Relaxed point defects in SiMgIn2Li4Se4Te4 (P-42m)

Each is one defect in a periodic cell, named by the atoms that it adds and removes. Nearby atoms may have rearranged, and its site needn't be the most stable one. Unless it was free, the lattice is the bulk crystal's, which may come from another functional.

One Te vacancy (In8Li16Mg4Se16Si4Te15, charge +2), loosely relaxed in r2SCAN+rVV10:
63
Lattice="12.0005 0 0 0 12.0005 0 0 0 12.2511" pbc="T T T"
Mg 8.983 3.003 0.004
Si 6.017 6.019 0.02
Si 11.991 6.01 0.007
Si 11.969 11.978 0.029
Mg 3.05 3.055 0.088
Se 1.337 1.345 1.275
Se 7.355 1.343 1.289
Se 10.622 4.677 1.292
Se 1.337 7.354 1.293
Se 7.349 7.366 1.323
Se 4.663 10.634 1.271
Se 10.62 10.627 1.314
Se 4.683 4.695 1.361
Li 2.998 0.013 2.527
Li 11.995 3.003 2.526
Li 11.942 8.923 2.616
Li 8.916 11.948 2.627
Li 6.06 3.017 2.663
Li 8.977 6.01 2.705
Li 3.008 6.069 2.675
Li 5.979 8.995 2.697
Te 10.387 1.611 4.19
Te 1.654 10.348 4.17
Te 4.548 1.4 4.273
Te 1.432 4.505 4.278
Te 10.476 7.505 4.427
Te 7.529 10.44 4.42
Te 7.504 4.506 4.451
Te 4.533 7.48 4.453
In 11.614 11.573 5.447
In 3.415 3.358 5.687
In 9.005 2.976 6.177
In 0.031 6.021 6.169
In 3.007 8.971 6.178
In 8.985 8.953 6.239
In 6.057 11.995 6.169
In 6.068 6.041 6.268
Te 10.603 10.642 7.81
Te 10.674 4.326 7.898
Te 4.406 4.442 7.939
Te 4.3 10.703 7.905
Te 7.492 1.536 7.952
Te 1.49 7.534 7.953
Te 7.521 7.548 8.086
Li 8.983 0.004 9.577
Li 5.996 3.02 9.625
Li 9.099 5.881 9.574
Li 2.964 6.03 9.628
Li 11.948 9.021 9.573
Li 5.851 9.124 9.579
Li 2.997 0.015 9.846
Li 11.995 3.013 9.823
Se 4.658 7.334 10.947
Se 10.653 7.333 10.934
Se 7.339 10.651 10.933
Se 10.634 1.307 10.958
Se 4.663 1.406 10.999
Se 1.393 4.656 11.011
Se 7.347 4.657 10.966
Se 1.298 10.632 10.963
Si 6.013 0 12.25
Mg 2.993 8.975 12.242
Mg 8.97 8.972 12.235

One Te vacancy (In16Li32Mg8Se32Si8Te31), relaxed in r2SCAN+rVV10:
127
Lattice="-12.0005 -12.0005 0 12.0005 -12.0005 0 0 -12.0005 12.2511" pbc="T T T"
Mg 3.011 -15.019 -0.001
Si 0.005 -11.998 0.024
Si 6.004 -12.014 0.019
Mg -3.022 -8.988 0.005
Si -0.011 -5.995 0.024
Mg 3.031 -8.969 0.091
Se 1.349 -22.659 1.281
Se -1.363 -19.333 1.253
Se 4.661 -19.343 1.266
Se 1.354 -16.662 1.289
Se 7.349 -16.654 1.278
Se -4.638 -16.646 1.279
Se -7.326 -13.371 1.255
Se 4.659 -13.37 1.315
Se 10.639 -13.364 1.254
Se -1.342 -13.35 1.308
Se -4.658 -10.653 1.295
Se 1.351 -10.654 1.324
Se 7.364 -10.665 1.297
Se -1.365 -7.345 1.316
Se 4.685 -7.321 1.342
Se 1.342 -4.637 1.301
Li -0.029 -20.979 2.64
Li -8.973 -12.04 2.639
Li -3 -18.011 2.665
Li 2.993 -18.048 2.678
Li -6 -15.008 2.666
Li -0.004 -15.026 2.679
Li 5.996 -15.049 2.713
Li -3.019 -12.015 2.68
Li 3.001 -12.024 2.687
Li 9.007 -12.038 2.668
Li -6.041 -9.008 2.681
Li -0.017 -9.002 2.688
Li 6.032 -9.004 2.688
Li -3.046 -6.01 2.714
Li 3.002 -5.976 2.689
Li -0.036 -2.997 2.67
Te 1.468 -25.48 4.309
Te -1.473 -22.537 4.309
Te 4.49 -10.492 4.34
Te 1.507 -7.509 4.343
Te 4.395 -22.463 4.359
Te 1.548 -19.615 4.364
Te -4.468 -19.512 4.377
Te 7.446 -19.528 4.397
Te 4.467 -16.552 4.393
Te -7.51 -16.471 4.377
Te -1.506 -16.518 4.366
Te 10.47 -16.485 4.368
Te -4.509 -13.515 4.368
Te 1.503 -13.527 4.354
Te 7.515 -13.529 4.368
Te -1.528 -10.495 4.352
In 0.001 -29.992 6.12
In 2.943 -26.952 6.083
In -5.994 -23.995 6.119
In 5.969 -23.939 6.079
In 0.402 -23.604 6.143
In -2.95 -21.059 6.08
In -8.995 -20.994 6.116
In 8.998 -20.995 6.133
In -5.992 -17.993 6.136
In 0.07 -18.039 6.079
In -2.994 -15.003 6.13
In 3.003 -15 6.133
In 0.001 -11.994 6.122
In -2.913 -26.911 6.174
In 2.493 -21.521 6.207
In 5.829 -18.165 6.227
Te -1.273 -25.287 7.782
Te 4.168 -19.847 7.846
Te 7.493 -16.516 7.841
Te 1.523 -28.481 7.891
Te 4.358 -25.365 7.855
Te -4.468 -22.49 7.892
Te 7.502 -22.495 7.903
Te -1.348 -19.659 7.855
Te -7.5 -19.516 7.905
Te 10.499 -19.506 7.905
Te -4.473 -16.495 7.93
Te 1.522 -16.514 7.904
Te -1.5 -13.515 7.908
Te 4.506 -13.513 7.904
Te 1.522 -10.49 7.898
Li -0.02 -26.957 9.519
Li 5.925 -26.94 9.498
Li -2.942 -24.031 9.517
Li 5.946 -20.993 9.543
Li -2.919 -18.095 9.499
Li 3.023 -18.068 9.544
Li 0 -33.007 9.571
Li -3.02 -29.986 9.563
Li 3.006 -29.999 9.565
Li -5.975 -27.029 9.565
Li -8.993 -24.01 9.571
Li 8.988 -24.013 9.573
Li -5.986 -21.009 9.567
Li 0.003 -15.027 9.572
Li 3.036 -23.99 9.725
Li 0.018 -20.977 9.734
Se 1.347 -31.34 10.929
Se -1.344 -28.625 10.92
Se 4.658 -28.637 10.926
Se 7.313 -25.354 10.932
Se -4.623 -25.342 10.915
Se -7.339 -22.653 10.939
Se 10.644 -22.655 10.935
Se 7.321 -19.355 10.921
Se -4.636 -19.342 10.921
Se -1.353 -16.687 10.936
Se 4.644 -16.677 10.927
Se 1.344 -13.354 10.929
Se 1.343 -25.335 10.951
Se -1.339 -22.657 10.96
Se 4.655 -22.613 11.015
Se 1.388 -19.342 11.013
Si -0.004 -29.989 12.221
Mg -2.996 -26.997 12.232
Si -5.985 -24.009 12.224
Mg -9.004 -21.003 12.233
Mg 8.992 -21.002 12.221
Si -5.993 -17.996 12.219
Si 6.006 -17.996 12.24
Mg -3.014 -15.015 12.212
Mg 2.997 -15.006 12.222
Si -0.002 -12.004 12.231

One Te vacancy (In16Li32Mg8Se32Si8Te31, charge +1, atomic moments summing to 0.5 μB), relaxed in r2SCAN+rVV10:
127
Lattice="-12.0005 -12.0005 0 12.0005 -12.0005 0 0 -12.0005 12.2511" pbc="T T T"
Mg 3.016 -15.016 0.004
Si 0.004 -11.998 0.039
Si 6.005 -12.008 0.018
Mg -3.019 -8.983 0.009
Si -0.009 -5.993 0.02
Mg 3.032 -8.967 0.109
Se -1.373 -19.32 1.241
Se -7.313 -13.383 1.24
Se 1.352 -22.656 1.265
Se 4.663 -19.343 1.252
Se 1.349 -16.653 1.287
Se -4.638 -16.644 1.277
Se 7.354 -16.648 1.279
Se -1.345 -13.353 1.314
Se 4.658 -13.358 1.312
Se 10.639 -13.362 1.253
Se -4.648 -10.66 1.291
Se 1.351 -10.653 1.332
Se 7.361 -10.652 1.291
Se -1.355 -7.345 1.312
Se 4.689 -7.315 1.347
Se 1.351 -4.64 1.293
Li -0.031 -20.98 2.563
Li 3.018 -18.02 2.634
Li -8.972 -12.043 2.559
Li 8.987 -12.047 2.632
Li -6.01 -8.987 2.636
Li -0.049 -3.016 2.632
Li -3.004 -18.006 2.66
Li -5.994 -15.01 2.661
Li -0.003 -15.023 2.68
Li 6 -15.033 2.694
Li -3.013 -12.014 2.68
Li 3.003 -12.021 2.69
Li -0.016 -9.001 2.689
Li 6.03 -9.002 2.687
Li -3.031 -6.005 2.694
Li 3.003 -5.975 2.687
Te 1.55 -25.54 4.254
Te 4.488 -22.559 4.294
Te -1.538 -22.451 4.258
Te 1.464 -19.537 4.298
Te -1.523 -10.5 4.349
Te 4.488 -10.483 4.337
Te 1.515 -7.509 4.338
Te -4.481 -19.495 4.374
Te 7.465 -19.529 4.377
Te -7.492 -16.481 4.373
Te -1.514 -16.513 4.365
Te 4.467 -16.534 4.375
Te 10.483 -16.486 4.361
Te -4.49 -13.532 4.367
Te 1.499 -13.522 4.35
Te 7.512 -13.51 4.361
In 0.176 -23.828 5.933
In 2.817 -21.209 6.002
In 2.977 -26.999 6.112
In -2.937 -26.932 6.142
In -8.995 -20.991 6.119
In -2.999 -21.022 6.113
In 0.042 -17.987 6.118
In -2.984 -15.007 6.144
In 3.003 -14.984 6.123
In -5.966 -11.974 6.118
In 0.005 -11.994 6.127
In 5.994 -11.987 6.116
In -2.986 -8.992 6.123
In 0.01 -6.001 6.116
In 5.919 -18.08 6.175
In -5.993 -17.993 6.152
Te -1.319 -25.327 7.797
Te 1.515 -28.485 7.9
Te 4.343 -25.343 7.866
Te -4.477 -22.496 7.899
Te 7.522 -22.476 7.913
Te -1.326 -19.675 7.868
Te 4.289 -19.725 7.857
Te -7.505 -19.515 7.905
Te 10.5 -19.502 7.901
Te -4.471 -16.492 7.938
Te 1.535 -16.495 7.911
Te 7.515 -16.494 7.873
Te -1.498 -13.512 7.91
Te 4.509 -13.513 7.9
Te 1.525 -10.485 7.896
Li -0.003 -26.962 9.539
Li 5.922 -26.933 9.507
Li -2.954 -24.012 9.539
Li -2.915 -18.097 9.508
Li 0.002 -33.005 9.567
Li -3.003 -29.996 9.576
Li 3.011 -29.998 9.571
Li -5.986 -27.014 9.577
Li -8.995 -24.01 9.567
Li 8.995 -24.014 9.58
Li -5.988 -21 9.573
Li 5.969 -21.004 9.568
Li 3.005 -18.043 9.568
Li -0.002 -15.018 9.579
Li 3.039 -23.998 9.778
Li 0.012 -20.975 9.786
Se 1.345 -31.337 10.923
Se -1.344 -28.619 10.921
Se 4.659 -28.633 10.929
Se -4.619 -25.343 10.915
Se 7.313 -25.346 10.929
Se -7.338 -22.656 10.929
Se 10.647 -22.651 10.933
Se -4.633 -19.342 10.925
Se 7.324 -19.348 10.921
Se -1.348 -16.685 10.934
Se 4.648 -16.675 10.925
Se 1.347 -13.352 10.928
Se 1.337 -25.339 10.965
Se -1.344 -22.664 10.972
Se 4.654 -22.599 11.022
Se 1.399 -19.343 11.021
Si -5.995 -29.995 12.242
Si 0 -29.984 12.214
Mg -2.995 -26.995 12.236
Si -5.981 -24.004 12.215
Mg -8.997 -20.998 12.213
Mg 8.991 -21 12.212
Si -5.985 -17.988 12.216
Mg -3.016 -15.014 12.205
Mg 2.999 -15.009 12.212
Si -0.004 -12.006 12.222
